Relaxed surfaces of IrCaMgCu3 (R3m)

Miller indices refer to the conventional cell with roughly a = 5.0 Å, c = 13.3 Å. A slab's termination, or an adsorbate's site, needn't be the most stable one. Unless it was free, the lattice is the bulk crystal's, which may come from another functional.

A (10-11) slab (4 Ca, 12 Cu, 4 Ir and 4 Mg atoms), relaxed in RPBE with the first 6 atoms held:
24
Lattice="5.1207 0 0 0 9.2738 0 0 0 23.4265" pbc="T T F"
Mg 2.56 0.015 11.175
Mg 0 4.652 11.175
Cu 2.56 3.045 11.713
Cu 0 7.681 11.713
Ca 0 1.466 12.247
Ca 2.56 6.103 12.247
Cu 2.56 6.084 7.603
Ca 0 4.482 7.954
Ca 2.56 9.237 8.027
Cu 1.28 2.284 9.612
Cu 3.841 2.284 9.612
Ir 2.56 4.612 9.643
Cu 1.268 6.952 9.605
Cu 3.853 6.952 9.605
Ir 0 0.013 9.722
Ir 2.56 1.396 13.742
Ir 0 6.079 13.825
Cu 1.291 3.722 13.914
Cu 3.829 3.722 13.914
Cu 1.286 8.401 13.891
Cu 3.835 8.401 13.891
Mg 0 1.461 15.187
Mg 2.56 6.02 15.256
Cu 0 4.657 15.865

A (10-11) slab with C added as an adsorbate (1 C, 4 Ca, 12 Cu, 4 Ir and 4 Mg atoms), relaxed in RPBE with the first 15 atoms held:
25
Lattice="5.1207 0 0 0 9.2738 0 0 0 23.4265" pbc="T T F"
Cu 0 4.657 6.311
Mg 2.56 6.02 6.92
Mg 0 1.461 6.989
Cu 1.291 3.722 8.262
Cu 3.829 3.722 8.262
Cu 1.286 8.401 8.286
Cu 3.835 8.401 8.286
Ir 2.56 1.396 8.435
Ir 0 6.079 8.351
Ca 0 1.466 9.93
Ca 2.56 6.103 9.93
Cu 2.56 3.045 10.463
Cu 0 7.681 10.463
Mg 2.56 0.015 11.001
Mg 0 4.652 11.001
Ir 2.561 4.639 12.528
Cu 1.322 2.387 12.587
Cu 3.8 2.387 12.587
Cu 1.271 6.969 12.601
Cu 3.851 6.969 12.6
Ir 0.001 9.238 12.575
C 0 1.457 13.72
Ca 2.561 0.074 14.23
Ca 0.001 4.411 14.277
Cu 2.561 6.09 14.572

A (10-11) slab with C added as an adsorbate (1 C, 4 Ca, 12 Cu, 4 Ir and 4 Mg atoms), relaxed in RPBE with the first 15 atoms held:
25
Lattice="5.1207 0 0 0 9.2738 0 0 0 23.4265" pbc="T T F"
Cu 0 4.657 6.311
Mg 2.56 6.02 6.92
Mg 0 1.461 6.989
Cu 1.291 3.722 8.262
Cu 3.829 3.722 8.262
Cu 1.286 8.401 8.286
Cu 3.835 8.401 8.286
Ir 2.56 1.396 8.435
Ir 0 6.079 8.351
Ca 0 1.466 9.93
Ca 2.56 6.103 9.93
Cu 2.56 3.045 10.463
Cu 0 7.681 10.463
Mg 2.56 0.015 11.001
Mg 0 4.652 11.001
Ir 2.561 4.521 12.549
Ir 0.001 9.236 12.501
Cu 1.304 2.206 12.584
Cu 3.817 2.206 12.584
Cu 1.282 6.765 12.746
Cu 3.84 6.765 12.746
C 0.001 7.962 13.808
Ca 2.561 9.076 14.248
Ca 0 4.292 14.263
Cu 2.561 5.792 14.724
